Relaxed structures from a DFT study of an interstitial O2 molecule in amorphous In-Zn oxide (In:Zn = 2:1)

They can include metastable forms and reference structures, such as a clean host or a free molecule. Learned potentials proposed many of the starting structures, and made any amorphous part.

A periodic cell (In48O98Zn24, charge -2), relaxed in HSE06:
170
Lattice="13.0018 0 0 0 13.0018 0 0 0 13.0018" pbc="T T T"
O 4.336 11.308 0.007
O 6.72 5.279 0.131
O 6.722 12.935 0.127
O 3.891 4.022 0.156
In 8.737 4.782 0.301
O 4.581 7.437 0.319
Zn 2.608 2.72 0.756
Zn 12.614 3.884 0.754
O 7.645 2.913 0.983
O 2.181 6.207 1.079
In 5.612 3.424 1.237
Zn 0.282 6.746 1.29
O 9.718 12.091 1.251
O 4.307 1.673 1.415
Zn 5.937 6.494 1.397
In 2.889 8.258 1.446
In 10.789 1.031 1.694
O 11.098 3.055 1.715
Zn 10.047 10.196 1.695
O 12.105 10.479 1.704
O 0.121 0.712 1.755
O 4.701 9.539 1.94
In 7.761 12.452 1.918
Zn 4.578 11.448 2.12
O 12.789 5.183 2.194
O 9.326 5.119 2.26
O 0.96 8.176 2.547
O 4.931 5.032 2.569
O 6.987 7.517 2.613
O 3.006 12.397 2.607
O 8.799 1.153 2.715
O 2.188 3.103 2.722
In 2.832 5.202 2.767
O 10.296 8.589 2.752
Zn 12.585 12.106 2.782
In 8.405 3.248 3.049
O 6.034 12.369 3.076
O 3.544 7.332 3.211
In 3.282 1.363 3.33
Zn 0.421 1.917 3.3
In 11.193 4.519 3.308
In 12.248 9.11 3.306
O 6.368 2.969 3.366
In 8.911 6.977 3.424
In 5.333 8.367 3.631
O 11.343 0.379 3.655
O 8.526 11.264 3.715
Zn 6.085 1.213 4.1
O 0.231 10.871 4.14
In 2.188 11.605 4.287
In 9.451 0.006 4.423
O 7.873 5.093 4.418
O 3.061 9.718 4.433
O 1.52 0.732 4.528
O 12.664 3.3 4.519
In 5.866 4.784 4.452
In 1.929 7.909 4.503
O 9.878 3.23 4.551
O 10.561 6.024 4.691
O 2.293 5.689 4.764
O 4.431 1.636 4.977
O 8.694 8.218 5.08
O 12.876 8.328 5.146
In 6.655 11.454 5.082
O 5.579 6.859 5.193
O 7.452 0.518 5.261
O 5.848 9.458 5.347
Zn 9.327 9.994 5.267
In 0.989 4.419 5.679
O 4.703 11.913 5.755
In 11.31 2.386 5.9
O 10.955 10.843 5.91
In 9.198 4.778 6.006
Zn 11.523 7.124 5.995
O 9.976 0.836 6.245
O 5.074 4.494 6.34
In 7.119 7.892 6.317
In 3.897 10.083 6.333
In 0.008 10.409 6.294
O 1.908 11.51 6.365
In 4.053 6.325 6.546
O 2.78 8.013 6.511
O 8.107 10.96 6.484
Zn 4.468 0.624 6.637
In 1.399 0.706 6.648
O 1.905 2.908 6.61
O 0.072 5.912 6.806
O 10.816 4.021 7.106
In 7.96 1.113 7.187
O 12.517 1.335 7.219
O 7.922 6.03 7.16
In 10.795 12.266 7.439
O 8.029 3.204 7.489
O 10.65 7.257 7.725
O 0.103 9.011 7.804
O 6.013 0.516 7.916
In 1.252 7.319 7.871
O 2.978 0.95 8.031
In 6.406 4.674 7.964
O 12.714 11.79 7.964
O 2.713 5.55 8.069
O 7.77 8.652 8.168
O 5.248 6.966 8.304
O 4.628 10.194 8.291
In 2.799 3.377 8.368
Zn 8.295 10.754 8.386
O 8.982 12.733 8.376
In 11.937 5.16 8.475
O 4.923 3.44 8.912
In 8.831 6.856 8.975
Zn 5.49 11.859 8.958
Zn 12.534 1.975 9.096
In 11.527 8.668 9.102
O 0.354 3.752 9.206
O 10.378 10.611 9.184
In 9.01 3.538 9.548
O 2.362 8.118 9.511
In 6.13 8.813 9.451
In 5.774 1.719 9.642
O 7.528 5.066 9.697
O 10.238 5.239 9.699
In 3.694 6.518 9.709
O 12.711 6.799 9.711
Zn 3.272 9.844 9.669
O 10.675 2.124 9.785
O 6.945 10.872 9.852
Zn 9.561 0.532 9.992
O 7.79 1.856 10.003
In 0.082 11.52 9.994
In 2.609 0.599 10.114
O 10.872 11.624 10.135
O 2.244 11.369 10.22
O 0.47 0.665 10.298
O 4.695 0.065 10.395
O 2.723 2.785 10.379
O 10.085 7.923 10.403
O 12.83 9.48 10.67
O 7.347 7.632 10.752
O 4.623 9.014 10.867
O 4.784 5.485 11.026
Zn 1.02 4.073 11.061
Zn 4.297 3.606 11.236
O 2.078 5.86 11.182
In 1.068 7.718 11.162
Zn 6.641 5.889 11.263
In 11.153 6.273 11.407
O 8.771 12.915 11.609
Zn 11.015 2.729 11.681
Zn 7.377 11.543 11.665
O 5.654 2.219 11.821
O 9.164 3.367 11.828
O 12.042 4.431 11.923
In 8.825 8.492 12.011
In 7.764 1.738 12.204
O 2.56 0.374 12.318
O 0.257 11.641 12.294
Zn 10.284 11.967 12.329
In 2.351 11.201 12.352
In 0.391 0.772 12.605
O 11.259 0.941 12.576
Zn 3.496 5.87 12.623
In 4.702 0.433 12.675
O 9.518 6.602 12.687
O 12.534 7.515 12.665
O 7.347 9.875 12.728
O 10.268 9.932 12.662
O 0.964 2.829 12.776
O 1.879 9.185 12.795
In 5.342 9.35 12.81
In 12.394 9.703 12.764
